Relaxed point defects in SrWN3 (P21/c)

Each is one defect in a periodic cell, named by the atoms that it adds and removes. Nearby atoms may have rearranged, and its site needn't be the most stable one. Unless it was free, the lattice is the bulk crystal's, which may come from another functional.

One Sr vacancy (N48Sr15W16, charge -1, atomic moments summing to 0.7 μB), loosely relaxed in r2SCAN:
79
Lattice="9.1083 0 5.3367 9.5333 0 -5.9183 0 11.3477 0" pbc="T T T"
N 9.22 0.408 -5.491
N 9.381 3.548 -5.497
N 11.605 1.8 -4.665
W 9.847 1.928 -4.541
N 7.456 7.318 -4.507
W 9.214 7.57 -4.518
Sr 11.797 10.19 -4.431
Sr 7.157 4.306 -4.335
N 9.503 9.228 -3.585
N 9.81 6.086 -3.505
N 13.635 5.353 -2.87
N 13.849 2.137 -2.697
N 9.328 2.194 -2.708
N 9.11 5.229 -2.691
N 4.334 5.363 -2.494
N 4.578 2.15 -2.387
W 13.955 9.391 -1.885
Sr 16.345 1.395 -1.827
W 14.019 3.774 -1.804
N 15.803 4.011 -1.774
Sr 11.686 6.942 -1.842
N 12.192 9.485 -1.846
W 9.806 3.749 -1.705
N 11.546 4.09 -1.699
Sr 6.995 6.74 -1.66
W 9 9.397 -1.703
N 7.225 9.579 -1.739
N 2.895 9.701 -1.69
Sr 7.072 1.356 -1.57
W 4.66 9.478 -1.633
W 4.8 3.797 -1.472
N 6.579 3.997 -1.455
Sr 2.44 1.061 -1.421
N 14.273 7.769 -0.973
N 14.37 11.041 -0.878
N 9.378 7.756 -0.771
N 4.843 7.821 -0.701
N 9.542 10.855 -0.692
N 5.11 11.019 -0.56
N 13.596 0.242 0.004
N 9.008 0.421 0.122
N 13.743 3.519 0.145
N 9.324 3.515 0.168
N 4.235 0.32 0.284
N 4.47 3.557 0.421
Sr 11.59 10.085 0.811
Sr 16.263 10.22 0.837
N 12.071 7.358 0.884
W 13.847 7.545 0.916
N 15.721 1.641 1.032
W 13.942 1.897 1.033
W 9.686 1.879 1.112
Sr 11.647 4.6 1.12
N 7.198 7.4 1.141
W 8.963 7.595 1.117
N 11.444 1.641 1.218
N 2.708 7.407 1.193
W 4.481 7.583 1.194
Sr 6.905 10.261 1.164
W 4.653 1.89 1.331
Sr 6.955 4.282 1.26
Sr 2.314 4.585 1.346
N 6.429 1.665 1.354
N 14.107 9.205 1.786
N 14.295 5.994 1.963
N 9.564 6.094 2.104
N 4.742 9.233 2.135
N 9.335 9.236 2.055
N 4.958 6.013 2.205
N 8.859 5.232 2.901
N 9.128 2.111 2.963
Sr 11.496 7.07 3.761
W 9.481 3.753 3.907
N 11.241 3.986 3.93
Sr 6.823 6.723 3.938
W 8.873 9.436 3.934
N 7.109 9.678 3.955
N 9.2 7.774 4.837
N 9.493 10.903 4.952

One W vacancy (N48Sr16W15, charge +2), loosely relaxed in r2SCAN:
79
Lattice="9.1083 0 5.3367 9.5333 0 -5.9183 0 11.3477 0" pbc="T T T"
N 9.388 4.29 -5.591
N 10.691 1.627 -4.792
N 7.58 7.407 -4.656
W 9.336 7.582 -4.637
Sr 11.662 4.24 -4.472
Sr 7.255 4.29 -4.412
N 9.607 9.195 -3.737
N 9.774 5.96 -3.491
N 13.665 2.132 -2.859
N 13.621 5.271 -2.845
N 8.954 5.476 -2.657
N 4.497 5.262 -2.562
N 4.814 2.143 -2.452
N 9.288 2.332 -2.372
N 15.882 3.888 -1.971
Sr 16.343 1.223 -1.854
W 14.128 3.736 -1.853
W 13.725 9.409 -1.853
N 11.947 9.578 -1.896
Sr 11.716 6.755 -1.76
W 9.261 9.476 -1.78
N 7.508 9.708 -1.818
Sr 6.922 7.022 -1.725
Sr 7.196 1.168 -1.616
Sr 2.585 1.393 -1.583
W 4.29 9.434 -1.568
Sr 11.557 1.336 -1.546
W 5.069 3.791 -1.514
W 9.455 3.846 -1.471
N 11.261 4.103 -1.458
N 6.838 4.04 -1.444
N 9.447 7.785 -0.908
N 14.117 7.784 -0.931
N 14.273 10.909 -0.86
N 4.662 7.802 -0.662
N 9.676 10.944 -0.637
N 4.822 10.904 -0.53
N 0.638 11.136 -0.238
N 13.538 0.341 -0.013
N 13.873 3.468 0.059
N 8.87 0.296 0.212
N 4.161 0.406 0.312
N 4.552 3.514 0.342
N 9.132 3.461 0.423
N 0.812 0.734 0.469
Sr 16.138 10.05 0.822
N 15.929 1.504 0.858
N 11.934 7.343 0.939
W 13.693 7.551 0.948
W 14.189 1.828 0.979
N 7.283 7.352 1.002
W 9.054 7.535 0.962
Sr 11.551 10.119 0.957
Sr 11.66 4.349 1.13
N 11.174 1.609 1.237
W 4.362 7.511 1.249
Sr 6.904 10.121 1.163
W 9.392 1.826 1.312
W 4.84 1.882 1.288
Sr 6.95 4.477 1.289
N 2.591 7.339 1.296
N 6.603 1.611 1.395
Sr 2.401 9.98 1.373
N 14.312 6.038 1.909
N 13.972 9.194 1.929
N 9.609 6.021 1.954
N 9.339 9.139 2.005
N 4.738 9.143 2.222
N 4.896 6.015 2.265
N 8.856 5.396 2.875
N 9.077 2.065 3.215
N 11.605 9.644 3.731
Sr 11.468 6.693 3.762
W 9.22 9.49 3.838
N 11.215 3.987 3.93
Sr 6.832 6.901 3.905
W 9.411 3.891 3.955
N 7.497 9.952 3.963
N 9.335 7.858 4.733

One W vacancy (N48Sr16W15, charge +1, atomic moments summing to 0.7 μB), loosely relaxed in r2SCAN:
79
Lattice="9.1083 0 5.3367 9.5333 0 -5.9183 0 11.3477 0" pbc="T T T"
N 9.374 3.939 -5.64
N 10.431 0.699 -5.319
N 10.918 1.478 -4.598
N 7.508 7.469 -4.601
W 9.266 7.636 -4.581
Sr 11.624 4.244 -4.488
Sr 7.298 4.19 -4.377
N 9.572 9.276 -3.7
N 9.747 6.077 -3.523
N 13.602 5.286 -2.865
N 13.686 2.116 -2.834
N 8.986 5.427 -2.675
N 4.438 5.303 -2.559
N 4.746 2.148 -2.445
N 9.271 2.344 -2.414
N 15.824 3.922 -1.957
W 13.788 9.418 -1.87
N 12.011 9.578 -1.912
Sr 16.39 1.294 -1.829
W 14.073 3.744 -1.844
Sr 11.695 6.819 -1.811
W 9.18 9.465 -1.763
N 7.427 9.69 -1.774
Sr 6.934 6.938 -1.715
Sr 2.58 1.306 -1.594
Sr 7.164 1.251 -1.6
Sr 11.55 1.265 -1.645
W 4.305 9.444 -1.586
W 4.949 3.799 -1.501
W 9.549 3.862 -1.536
N 11.361 4.05 -1.548
N 6.715 4.044 -1.433
N 9.427 7.788 -0.857
N 14.15 7.79 -0.945
N 14.299 10.943 -0.882
N 4.676 7.813 -0.701
N 9.67 10.943 -0.684
N 4.844 10.922 -0.554
N 0.531 11.207 -0.159
N 13.507 0.328 -0.037
N 13.856 3.48 0.08
N 8.897 0.337 0.176
N 4.172 0.379 0.325
N 4.502 3.505 0.378
N 9.189 3.508 0.37
Sr 16.111 10.117 0.844
N 15.856 1.502 0.896
N 11.979 7.315 0.913
W 13.734 7.548 0.937
Sr 11.536 10.066 0.911
W 14.108 1.833 0.982
N 7.215 7.369 1.033
W 8.994 7.534 1.009
Sr 11.673 4.42 1.103
N 11.261 1.634 1.181
W 9.481 1.852 1.23
W 4.453 7.519 1.234
Sr 6.925 10.184 1.162
W 4.819 1.877 1.302
Sr 6.962 4.436 1.288
N 2.686 7.355 1.286
N 6.59 1.65 1.381
Sr 2.412 9.931 1.364
N 14.319 6.022 1.911
N 13.946 9.212 1.901
N 9.557 6.035 1.993
N 9.318 9.155 2.016
N 4.787 9.161 2.203
N 4.92 5.997 2.258
N 8.826 5.379 2.943
N 9.132 2.021 3.124
N 11.607 9.681 3.75
Sr 11.446 6.714 3.779
W 9.469 3.813 3.911
N 11.283 3.972 3.931
Sr 6.831 6.837 3.924
W 9.213 9.509 3.856
N 7.496 10 3.963
N 9.318 7.895 4.777

One W vacancy (N48Sr16W15, charge -1, atomic moments summing to 0.7 μB), loosely relaxed in r2SCAN:
79
Lattice="9.1083 0 5.3367 9.5333 0 -5.9183 0 11.3477 0" pbc="T T T"
N 9.32 3.914 -5.665
N 7.49 7.403 -4.567
W 9.256 7.601 -4.555
N 10.981 1.074 -4.513
Sr 11.547 3.993 -4.453
Sr 7.256 4.203 -4.366
N 9.57 9.19 -3.599
N 9.816 6.015 -3.541
N 13.59 5.282 -2.884
N 13.637 2.114 -2.846
N 9.026 5.387 -2.689
N 4.384 5.344 -2.529
N 4.654 2.167 -2.447
N 9.274 2.352 -2.431
N 15.768 3.913 -1.95
Sr 11.485 1.108 -1.862
Sr 11.726 6.872 -1.872
W 13.847 9.444 -1.896
N 12.071 9.591 -1.9
Sr 16.462 1.341 -1.764
W 14.01 3.738 -1.845
Sr 6.976 6.827 -1.668
W 9.106 9.428 -1.706
N 7.342 9.601 -1.743
Sr 7.103 1.314 -1.612
N 11.422 4.03 -1.574
W 4.55 9.431 -1.604
N 2.78 9.639 -1.612
W 4.838 3.801 -1.482
W 9.614 3.855 -1.543
N 6.613 4.045 -1.423
N 14.195 7.804 -0.973
N 14.316 10.994 -0.896
N 9.435 7.785 -0.776
N 4.809 7.783 -0.678
N 9.623 10.93 -0.679
N 5.042 10.971 -0.593
N 0.486 11.041 -0.209
N 13.466 0.346 -0.077
N 8.874 0.395 0.137
N 13.831 3.518 0.103
N 4.251 0.358 0.267
N 0.885 0.933 0.298
N 9.197 3.589 0.347
N 4.455 3.494 0.409
Sr 16.166 10.136 0.808
N 15.779 1.515 0.927
N 12.041 7.345 0.899
W 13.806 7.544 0.916
Sr 11.594 10.045 0.921
W 14.019 1.852 0.976
N 11.284 1.658 1.143
Sr 11.662 4.509 1.127
N 7.247 7.435 1.148
W 9.017 7.641 1.122
W 9.506 1.9 1.168
N 2.715 7.359 1.245
W 4.479 7.538 1.234
Sr 6.905 10.238 1.188
W 4.794 1.857 1.298
Sr 6.928 4.398 1.332
Sr 2.312 9.962 1.254
N 6.569 1.689 1.408
N 14.051 9.209 1.831
N 14.322 6.003 1.932
N 9.586 6.134 2.082
N 9.347 9.296 2.095
N 4.756 9.208 2.154
N 4.936 6.014 2.283
N 8.847 5.371 2.947
N 9.083 2.09 3.02
Sr 11.607 1.192 3.72
W 9.492 3.819 3.902
Sr 11.469 6.86 3.862
N 11.309 3.957 3.954
Sr 6.867 6.853 3.952
W 9.01 9.63 3.967
N 7.235 9.83 3.969
N 9.299 7.962 4.864

One interstitial W atom (N48Sr16W17, charge +5, atomic moments summing to 0.9 μB), loosely relaxed in r2SCAN:
81
Lattice="9.1083 0 5.3367 9.5333 0 -5.9183 0 11.3477 0" pbc="T T T"
N 9.265 0.405 -5.591
N 9.418 3.575 -5.409
W 9.035 7.627 -4.612
W 9.696 1.915 -4.489
N 11.468 1.78 -4.442
Sr 7.239 4.508 -4.433
N 9.409 9.327 -3.878
N 9.536 6.16 -3.513
N 13.864 5.249 -2.93
N 14.013 2.134 -2.732
N 9.278 2.113 -2.587
N 4.429 5.261 -2.567
N 8.936 5.342 -2.631
N 4.719 2.111 -2.494
N 11.617 9.349 -1.982
W 9.584 9.363 -1.963
Sr 11.678 6.556 -1.949
Sr 16.467 1.333 -1.751
W 14.364 3.788 -1.838
N 16.132 3.943 -1.824
W 13.459 9.302 -1.816
Sr 11.75 1.329 -1.714
W 9.477 3.744 -1.663
W 5.03 3.753 -1.557
N 11.249 3.975 -1.626
Sr 7.032 6.912 -1.628
N 2.676 9.56 -1.603
N 7.724 9.63 -1.631
Sr 7.103 1.067 -1.477
N 6.787 3.963 -1.479
W 4.445 9.403 -1.527
Sr 2.433 1.333 -1.385
Sr 2.421 6.744 -1.345
N 13.924 7.692 -1.003
N 13.938 10.855 -0.918
N 4.726 7.73 -0.704
N 9.389 7.794 -0.673
N 9.828 10.834 -0.627
N 4.937 10.886 -0.456
N 13.733 0.438 -0.008
N 13.93 3.555 0.065
N 9.11 3.29 0.199
N 8.826 11.331 0.231
N 4.225 0.375 0.348
N 4.459 3.573 0.269
W 8.274 9.198 0.341
N 16.314 7.543 0.637
Sr 16.249 10.32 0.792
W 14.143 7.616 0.948
N 16.097 1.765 0.96
W 14.32 1.926 0.974
N 12.059 7.463 0.951
N 6.885 8.262 0.95
Sr 11.644 4.176 1.136
W 10.22 7.427 1.093
Sr 11.805 10.333 1.055
N 11.12 1.544 1.231
W 9.354 1.711 1.185
N 6.518 1.765 1.213
N 2.736 7.127 1.238
W 4.456 7.547 1.215
Sr 2.213 10.078 1.201
W 4.746 1.975 1.269
Sr 6.999 4.345 1.253
Sr 2.285 4.432 1.335
Sr 6.203 10.632 1.804
N 9.639 9.101 1.915
N 14.129 9.213 1.915
N 14.122 6.134 2.001
N 9.466 6.092 2.075
N 5.09 6.049 2.188
N 4.433 9.167 2.299
N 8.755 5.371 2.919
N 8.987 2.183 2.987
Sr 6.82 7.136 3.768
N 11.037 4.019 3.884
W 9.188 9.467 3.854
N 7.452 9.816 3.883
W 9.279 3.813 3.952
N 9.269 7.807 4.846
N 9.644 11.022 4.86

One interstitial W atom (N48Sr16W17, charge +7, atomic moments summing to 0.7 μB), loosely relaxed in r2SCAN:
81
Lattice="9.1083 0 5.3367 9.5333 0 -5.9183 0 11.3477 0" pbc="T T T"
N 9.158 0.319 -5.389
N 9.433 3.443 -5.419
N 11.57 1.662 -4.493
W 9.422 7.552 -4.473
W 9.795 1.838 -4.448
N 7.671 7.336 -4.391
Sr 7.156 10.041 -4.396
Sr 7.273 4.376 -4.319
N 9.749 9.304 -3.691
N 9.913 5.994 -3.496
N 13.869 5.283 -2.872
N 14.094 2.141 -2.722
N 9.384 2.119 -2.577
N 9.129 5.301 -2.635
N 4.549 2.154 -2.491
N 4.256 5.308 -2.51
Sr 11.794 6.58 -1.869
Sr 6.928 6.776 -1.888
W 10.351 9.514 -1.942
N 6.896 9.64 -1.91
W 14.338 3.797 -1.791
W 14.206 9.291 -1.811
N 12.157 9.497 -1.843
Sr 11.867 1.345 -1.719
N 16.101 3.962 -1.689
Sr 16.317 6.656 -1.722
Sr 7.05 1.34 -1.647
Sr 16.461 1.376 -1.601
W 9.623 3.755 -1.631
N 6.637 4.021 -1.603
N 11.385 3.951 -1.563
W 4.673 9.414 -1.589
W 4.877 3.795 -1.547
N 2.974 9.961 -1.526
Sr 2.375 1.284 -1.446
N 9.527 8.079 -0.967
N 14.056 7.655 -0.905
N 9.685 10.868 -0.76
N 14.214 10.857 -0.839
N 4.748 7.765 -0.672
W 8.031 9.529 -0.55
N 5.247 10.942 -0.403
N 8.714 0.111 0.023
N 13.649 0.349 -0.013
N 13.848 3.519 0.078
N 9.09 3.432 0.226
N 4.466 0.394 0.27
N 4.53 3.569 0.344
N 7.525 8.141 0.563
N 11.595 7.418 0.897
W 13.436 7.537 0.919
W 14.173 1.896 1.002
Sr 2.331 10.226 1.043
N 10.985 1.515 1.116
N 15.933 1.729 1.05
Sr 6.949 4.52 1.148
W 9.559 7.663 1.114
W 9.233 1.808 1.154
Sr 11.602 4.238 1.172
N 2.576 7.327 1.204
W 4.33 7.585 1.217
Sr 11.681 10.346 1.211
N 6.678 1.816 1.264
W 4.896 1.982 1.314
Sr 2.327 4.434 1.325
N 13.859 9.113 1.816
Sr 6.537 10.571 1.755
N 13.974 6.057 1.903
N 9.177 6.201 2.117
N 4.994 6.118 2.216
N 9.538 9.146 2.193
N 4.561 9.226 2.191
N 9.011 2.161 3.02
N 8.696 5.338 2.954
N 11.058 4.014 3.921
Sr 11.446 6.911 3.863
W 9.301 3.795 3.962
N 6.876 9.279 3.961
W 8.718 9.297 3.981
N 9.192 7.711 4.851
N 9.153 10.816 4.938

W in place of one Sr atom (N48Sr15W17, charge +3, atomic moments summing to 0.9 μB), loosely relaxed in r2SCAN:
80
Lattice="9.1083 0 5.3367 9.5333 0 -5.9183 0 11.3477 0" pbc="T T T"
N 9.058 0.308 -5.391
N 9.57 3.353 -5.4
W 9.348 7.473 -4.557
N 7.587 7.262 -4.528
Sr 7.225 4.278 -4.387
W 9.647 1.764 -4.348
N 11.391 1.207 -3.875
N 9.625 9.094 -3.637
N 9.988 5.957 -3.5
N 8.63 2.26 -2.894
N 13.749 5.239 -2.776
N 13.676 2.115 -2.749
N 9.456 5.13 -2.625
N 4.656 2.309 -2.448
N 4.605 5.373 -2.391
N 11.965 9.591 -1.985
W 11.771 1.275 -1.948
W 13.743 9.498 -1.935
Sr 16.417 1.128 -1.829
W 14.245 3.724 -1.777
N 16.014 3.785 -1.796
Sr 11.707 6.959 -1.789
W 9.412 9.617 -1.829
N 7.651 9.874 -1.787
Sr 6.834 1.005 -1.722
Sr 7.056 7.082 -1.677
N 11.009 2.802 -1.593
W 9.054 3.689 -1.593
W 4.355 9.444 -1.592
N 2.578 9.592 -1.591
W 5.114 3.826 -1.45
Sr 2.462 1.265 -1.446
N 6.962 3.917 -1.402
Sr 2.339 6.859 -1.43
N 10.099 0.086 -1.143
N 14.112 11.136 -1.074
N 14.165 7.949 -0.873
N 4.781 7.835 -0.661
N 9.624 8.08 -0.739
N 4.906 10.941 -0.59
N 13.153 0.616 -0.51
N 9.254 0.643 -0.188
N 13.788 3.704 0.106
N 4.228 0.405 0.27
N 9.403 3.696 0.347
N 4.598 3.501 0.384
N 15.38 1.351 0.841
Sr 16.194 10.057 0.762
W 13.736 1.996 0.92
Sr 11.544 10.164 0.853
N 11.985 7.328 0.976
N 7.315 7.469 1.022
W 13.743 7.593 0.984
W 9.724 1.986 1.095
W 9.079 7.661 1.122
Sr 6.905 10.17 1.118
W 4.437 7.524 1.239
Sr 2.25 10.073 1.219
W 4.812 1.837 1.334
N 11.509 1.779 1.298
Sr 11.674 4.662 1.327
N 2.679 7.284 1.25
N 6.557 1.563 1.416
Sr 2.378 4.402 1.385
Sr 7.059 4.384 1.366
N 13.975 9.279 1.879
N 14.381 6.093 1.998
N 9.314 9.347 1.98
N 4.715 9.186 2.145
N 9.538 6.163 2.221
N 4.971 6.026 2.31
N 9.115 2.172 2.929
N 8.806 5.36 3.053
W 9.02 9.519 3.903
W 9.394 3.768 3.964
N 11.146 4.044 3.959
Sr 6.808 7 3.964
N 7.251 9.712 3.951
N 9.282 7.86 4.86
N 9.491 11.067 4.941

W in place of one N atom (N47Sr16W17, charge +7), loosely relaxed in r2SCAN:
80
Lattice="9.1083 0 5.3367 9.5333 0 -5.9183 0 11.3477 0" pbc="T T T"
N 9.491 0.385 -5.412
N 9.685 3.432 -5.322
W 8.965 7.525 -4.514
W 9.95 1.839 -4.396
Sr 7.213 4.274 -4.301
Sr 7.109 10.253 -4.27
N 11.789 1.314 -4.195
N 9.623 6.064 -3.544
N 9.396 9.097 -3.514
N 13.808 5.372 -2.913
N 9.048 5.245 -2.655
N 9.344 2.124 -2.623
N 4.362 5.374 -2.594
N 4.639 2.244 -2.389
N 12.506 10.388 -2.39
W 14.187 3.818 -1.887
Sr 16.29 6.617 -1.915
Sr 11.619 7.02 -1.923
W 14.286 9.489 -1.937
N 11.514 3.997 -1.837
Sr 16.589 1.375 -1.68
W 9.75 3.785 -1.704
N 15.919 3.945 -1.682
Sr 6.962 6.797 -1.713
W 8.987 9.427 -1.639
W 4.689 9.494 -1.597
N 7.222 9.647 -1.645
Sr 7.11 1.474 -1.505
W 4.817 3.885 -1.467
N 6.582 4.105 -1.47
N 2.918 9.788 -1.535
Sr 2.563 1.17 -1.39
Sr 11.568 1.195 -1.365
N 2.259 4.015 -1.349
N 14.029 7.867 -1.125
N 4.842 7.822 -0.736
N 9.392 7.811 -0.725
N 9.64 10.887 -0.616
N 5.212 11.175 -0.64
N 14.116 10.729 -0.547
N 13.631 3.228 -0.099
N 13.488 0.109 0.25
N 9.029 0.449 0.169
N 9.364 3.518 0.174
N 4.526 0.349 0.337
N 4.564 3.599 0.461
N 16.309 7.378 0.754
W 13.815 7.558 0.847
Sr 1.765 9.586 0.837
N 12.056 7.331 0.872
N 15.756 1.583 1.001
Sr 11.679 4.57 1.04
W 13.991 1.839 1.092
Sr 7.163 4.565 1.136
N 2.797 7.291 1.137
N 7.115 7.45 1.096
W 8.882 7.581 1.133
Sr 6.96 10.317 1.074
W 9.604 1.918 1.223
W 4.539 7.667 1.157
Sr 11.487 9.956 1.18
N 11.364 1.639 1.26
Sr 2.383 4.696 1.364
N 6.785 1.941 1.507
W 5.046 2.187 1.556
N 14.26 5.99 1.871
N 14.046 9.148 1.879
N 4.597 9.451 1.897
W 3.61 0.022 2.03
N 9.474 6.08 2.121
N 9.209 9.219 2.11
N 5.033 6.112 2.226
N 8.943 5.252 3.025
N 9.259 2.138 3.136
Sr 11.489 6.99 3.721
N 6.741 9.486 3.765
W 8.561 9.378 3.888
W 9.608 3.775 4.01
N 9.096 7.86 4.874
N 8.987 10.884 4.879

W in place of one N atom (N47Sr16W17, charge +6, atomic moments summing to 0.7 μB), loosely relaxed in r2SCAN:
80
Lattice="9.1083 0 5.3367 9.5333 0 -5.9183 0 11.3477 0" pbc="T T T"
N 9.481 0.383 -5.404
N 9.666 3.43 -5.325
W 8.982 7.518 -4.516
W 9.93 1.841 -4.389
Sr 7.209 4.291 -4.3
Sr 7.122 10.244 -4.26
N 11.77 1.32 -4.194
N 9.635 6.057 -3.545
N 9.416 9.09 -3.512
N 13.781 5.391 -2.885
N 9.022 5.252 -2.66
N 9.33 2.128 -2.62
N 4.359 5.364 -2.598
N 4.635 2.242 -2.41
N 12.533 10.427 -2.362
W 14.21 3.826 -1.895
Sr 16.293 6.626 -1.928
Sr 11.624 6.989 -1.907
W 14.293 9.493 -1.935
N 11.479 4.017 -1.821
Sr 16.592 1.368 -1.683
W 9.717 3.793 -1.697
N 15.944 3.957 -1.694
Sr 6.959 6.807 -1.719
W 9.007 9.429 -1.637
W 4.681 9.492 -1.589
N 7.24 9.644 -1.644
Sr 7.107 1.456 -1.498
W 4.824 3.884 -1.476
N 6.589 4.092 -1.479
N 2.911 9.789 -1.539
Sr 2.562 1.174 -1.403
Sr 11.565 1.216 -1.356
N 2.243 4.002 -1.353
N 14.031 7.863 -1.125
N 4.843 7.825 -0.726
N 9.398 7.801 -0.733
N 9.644 10.886 -0.608
N 5.213 11.16 -0.634
N 14.171 10.705 -0.517
N 13.648 3.234 -0.113
N 13.499 0.138 0.21
N 9.002 0.448 0.166
N 9.342 3.527 0.185
N 4.529 0.334 0.356
N 4.556 3.591 0.458
N 16.323 7.379 0.751
Sr 1.773 9.582 0.84
N 12.057 7.347 0.879
W 13.819 7.557 0.852
N 15.776 1.594 0.996
Sr 11.68 4.559 1.029
W 14.01 1.837 1.075
Sr 7.155 4.587 1.143
N 2.773 7.272 1.125
N 7.136 7.447 1.09
W 8.906 7.579 1.13
Sr 6.956 10.299 1.069
W 9.57 1.915 1.226
W 4.515 7.648 1.161
Sr 11.501 9.988 1.166
N 11.331 1.65 1.254
Sr 2.376 4.683 1.37
N 6.782 1.945 1.502
W 5.036 2.182 1.559
N 14.271 5.991 1.866
N 14.056 9.143 1.892
N 4.569 9.433 1.902
W 3.61 0.042 2.045
N 9.498 6.085 2.126
N 9.226 9.222 2.107
N 5.037 6.107 2.226
N 8.93 5.25 3.017
N 9.251 2.125 3.148
Sr 11.49 6.971 3.71
N 6.752 9.493 3.738
W 8.572 9.382 3.882
W 9.589 3.776 4.006
N 9.103 7.865 4.873
N 8.983 10.878 4.891

N in place of one Sr atom (N49Sr15W16, charge +3), loosely relaxed in r2SCAN:
80
Lattice="9.1083 0 5.3367 9.5333 0 -5.9183 0 11.3477 0" pbc="T T T"
N 9.4 3.498 -5.505
N 9.216 0.376 -5.418
N 11.647 1.806 -4.66
W 9.172 7.522 -4.553
W 9.886 1.916 -4.528
N 7.411 7.383 -4.518
Sr 7.193 4.264 -4.313
Sr 7.157 10.248 -4.347
N 9.536 9.171 -3.593
N 9.74 6.067 -3.524
N 13.679 5.353 -2.87
N 13.931 2.122 -2.672
N 9.351 2.217 -2.718
N 9.098 5.237 -2.671
N 4.342 5.423 -2.485
N 4.649 2.241 -2.393
Sr 16.278 6.552 -1.948
Sr 11.716 6.951 -1.931
W 14.437 9.404 -1.937
Sr 16.414 1.458 -1.849
W 14.048 3.77 -1.799
W 9.128 9.353 -1.769
N 11.88 10.038 -1.804
W 9.842 3.762 -1.706
N 15.833 3.993 -1.727
N 11.579 4.111 -1.729
Sr 6.962 6.741 -1.689
N 7.397 9.749 -1.692
Sr 7.106 1.389 -1.564
W 4.6 9.493 -1.567
W 4.862 3.87 -1.462
N 6.638 4.058 -1.451
N 2.832 9.729 -1.512
Sr 2.561 1.254 -1.379
N 11.407 10.988 -1.169
N 14.121 7.813 -1.047
N 9.426 7.785 -0.797
N 9.993 10.908 -0.844
N 14.056 10.894 -0.809
N 4.845 7.832 -0.663
N 5.1 11.051 -0.584
N 13.525 0.219 0.039
N 9.354 0.4 0.005
N 9.407 3.489 0.17
N 13.771 3.569 0.158
N 4.277 0.349 0.305
N 4.526 3.543 0.409
N 12.014 7.452 0.906
W 13.785 7.609 0.913
N 15.645 1.547 0.975
W 13.887 1.956 1.038
W 9.828 1.879 1.102
Sr 11.671 4.671 1.102
N 2.647 7.334 1.141
N 7.19 7.434 1.091
W 8.941 7.589 1.112
Sr 6.845 10.264 1.083
Sr 7.034 4.278 1.212
W 4.412 7.564 1.194
N 6.505 1.637 1.323
N 11.586 1.748 1.275
Sr 2.351 4.553 1.343
Sr 11.555 10.054 1.282
Sr 2.268 10.244 1.318
W 4.731 1.893 1.352
N 14.227 6.072 1.939
N 14.047 9.246 1.87
N 9.511 6.099 2.101
N 4.515 9.255 2.138
N 9.227 9.256 2.088
N 4.954 6.015 2.186
N 9.201 2.106 2.934
N 8.846 5.234 2.897
Sr 11.468 6.998 3.804
W 9.489 3.752 3.897
N 11.238 4.027 3.945
W 8.701 9.332 3.926
N 6.804 9.491 3.928
N 9.086 7.709 4.766
N 9.029 10.824 4.934

N in place of one W atom (N49Sr16W15, charge +3), loosely relaxed in r2SCAN:
80
Lattice="9.1083 0 5.3367 9.5333 0 -5.9183 0 11.3477 0" pbc="T T T"
N 9.456 0.265 -5.201
N 9.345 3.344 -5.167
N 7.608 7.381 -4.642
W 9.362 7.592 -4.629
Sr 11.898 10.179 -4.473
N 11.083 1.942 -4.435
Sr 11.961 4.444 -4.438
N 9.98 2.573 -4.269
Sr 7.204 4.43 -4.337
N 9.58 9.277 -3.761
N 9.811 6.095 -3.539
N 9.319 2.483 -3.021
N 14.01 2.156 -2.792
N 13.837 5.273 -2.797
N 8.993 5.478 -2.67
N 4.447 5.211 -2.542
N 4.732 2.099 -2.45
N 11.949 9.591 -1.907
Sr 16.323 1.107 -1.838
Sr 7.257 1.159 -1.776
W 14.414 3.769 -1.808
Sr 11.661 6.794 -1.814
W 13.717 9.409 -1.834
W 9.286 9.471 -1.828
N 7.522 9.708 -1.809
Sr 11.681 1.405 -1.735
W 9.47 3.897 -1.713
N 16.194 3.897 -1.733
N 11.237 4.112 -1.689
Sr 6.952 7.066 -1.722
N 6.869 3.94 -1.585
W 5.098 3.739 -1.548
W 4.162 9.475 -1.525
Sr 2.511 1.439 -1.387
N 9.495 7.826 -0.874
N 14.075 7.802 -0.855
N 14.253 10.913 -0.841
N 9.764 11.04 -0.823
N 4.608 7.845 -0.655
N 4.817 10.91 -0.53
N 13.479 0.378 -0.063
N 13.87 3.51 0.024
N 8.959 0.352 0.073
N 9.15 3.445 0.174
N 4.261 0.434 0.345
N 4.637 3.536 0.327
N 15.827 1.432 0.886
N 11.79 7.278 0.945
Sr 16.068 9.96 0.875
Sr 11.491 10.244 0.898
W 14.115 1.837 0.97
Sr 11.604 4.36 1.044
N 7.372 7.305 0.976
W 9.149 7.437 0.995
W 13.545 7.554 0.993
Sr 6.973 10.08 1.056
N 11.173 1.697 1.211
W 9.392 1.858 1.179
Sr 7.042 4.547 1.212
N 6.752 1.662 1.298
W 4.988 1.909 1.279
N 2.569 7.419 1.325
W 4.337 7.579 1.263
N 9.385 9.1 1.912
N 14.196 6.082 1.973
N 13.809 9.21 1.979
N 9.58 5.893 2.092
N 4.949 6.07 2.228
N 4.752 9.194 2.235
N 8.783 5.261 2.99
N 9.078 2.062 3.152
Sr 11.458 6.589 3.799
W 9.282 9.352 3.759
Sr 6.798 6.994 3.896
N 11.457 9.781 3.871
N 7.548 9.874 3.897
W 9.234 3.698 4.085
N 10.986 3.971 4.114
N 9.338 7.76 4.682
N 9.316 11.207 5.036
